Relaxed crystal structures

NaNbSe2 (P63/mmc), relaxed in PBE:
{"group": "P6_3/mmc", "cell": {"a": 3.573, "c": 15.019}, "sites": [["Na", "2a", 0, 0, 0], ["Nb", "2b", 0, 0, 0.25], ["Se", "4f", "1/3", "2/3", 0.1405]]}

NaNbN2 (R-3m), relaxed in PBE:
{"group": "R-3m", "cell": {"a": 3.136, "c": 17.068}, "sites": [["Na", "3a", 0, 0, 0], ["Nb", "3b", 0, 0, 0.5], ["N", "6c", 0, 0, 0.2309]]}

Na3SbSe4 (I-43m), relaxed in PBE:
{"group": "I-43m", "cell": {"a": 7.566}, "sites": [["Na", "6b", 0, 0.5, 0.5], ["Sb", "2a", 0, 0, 0], ["Se", "8c", 0.1922, 0.1922, 0.1922]]}

NaRhO2 (R-3m), relaxed in PBE:
{"group": "R-3m", "cell": {"a": 3.157, "c": 15.497}, "sites": [["Na", "3a", 0, 0, 0], ["Rh", "3b", 0, 0, 0.5], ["O", "6c", 0, 0, 0.2323]]}

Na2ZrSe3 (C2/m), relaxed in PBE:
{"group": "C2/m", "cell": {"a": 6.993, "b": 12.13, "c": 7.331, "beta": 108.8}, "sites": [["Zr", "4g", 0, 0.1686, 0], ["Na", "2b", 0, 0.5, 0], ["Na", "2c", 0, 0, 0.5], ["Na", "4h", 0, 0.342, 0.5], ["Se", "4i", 0.2132, 0, 0.2224], ["Se", "8j", 0.2561, 0.3191, 0.2234]]}

NaSrSb (P-62m), relaxed in PBE:
{"group": "P-62m", "cell": {"a": 8.294, "c": 4.886}, "sites": [["Sr", "3f", 0.5831, 0, 0], ["Na", "3g", 0.2415, 0, 0.5], ["Sb", "1a", 0, 0, 0], ["Sb", "2d", "1/3", "2/3", 0.5]]}

NaZnP (P4/nmm), relaxed in PBE:
{"group": "P4/nmm", "origin": 2, "cell": {"a": 4.067, "c": 6.923}, "sites": [["Zn", "2a", 0.75, 0.25, 0], ["P", "2c", 0.25, 0.25, 0.212], ["Na", "2c", 0.25, 0.25, 0.644]]}

NaVN2 (I-42d), relaxed in PBE:
{"group": "I-42d", "cell": {"a": 5.173, "c": 8.278}, "sites": [["V", "4a", 0, 0, 0], ["Na", "4b", 0, 0, 0.5], ["N", "8d", 0.1403, 0.25, 0.125]]}

NaVN2 (Pna21), relaxed in PBE:
{"group": "Pna2_1", "cell": {"a": 5.631, "b": 7.261, "c": 5.452}, "sites": [["V", "4a", 0.06, 0.1256, 0], ["Na", "4a", 0.0709, 0.6223, 0.9837], ["N", "4a", 0.0299, 0.0711, 0.3207], ["N", "4a", 0.3692, 0.1791, 0.9366]]}

NaVN2 (P41212), relaxed in PBE:
{"group": "P4_12_12", "cell": {"a": 5.568, "c": 7.274}, "sites": [["V", "4a", 0.3062, 0.3062, 0], ["Na", "4a", 0.7052, 0.7052, 0], ["N", "8b", 0.2337, 0.1213, 0.1956]]}
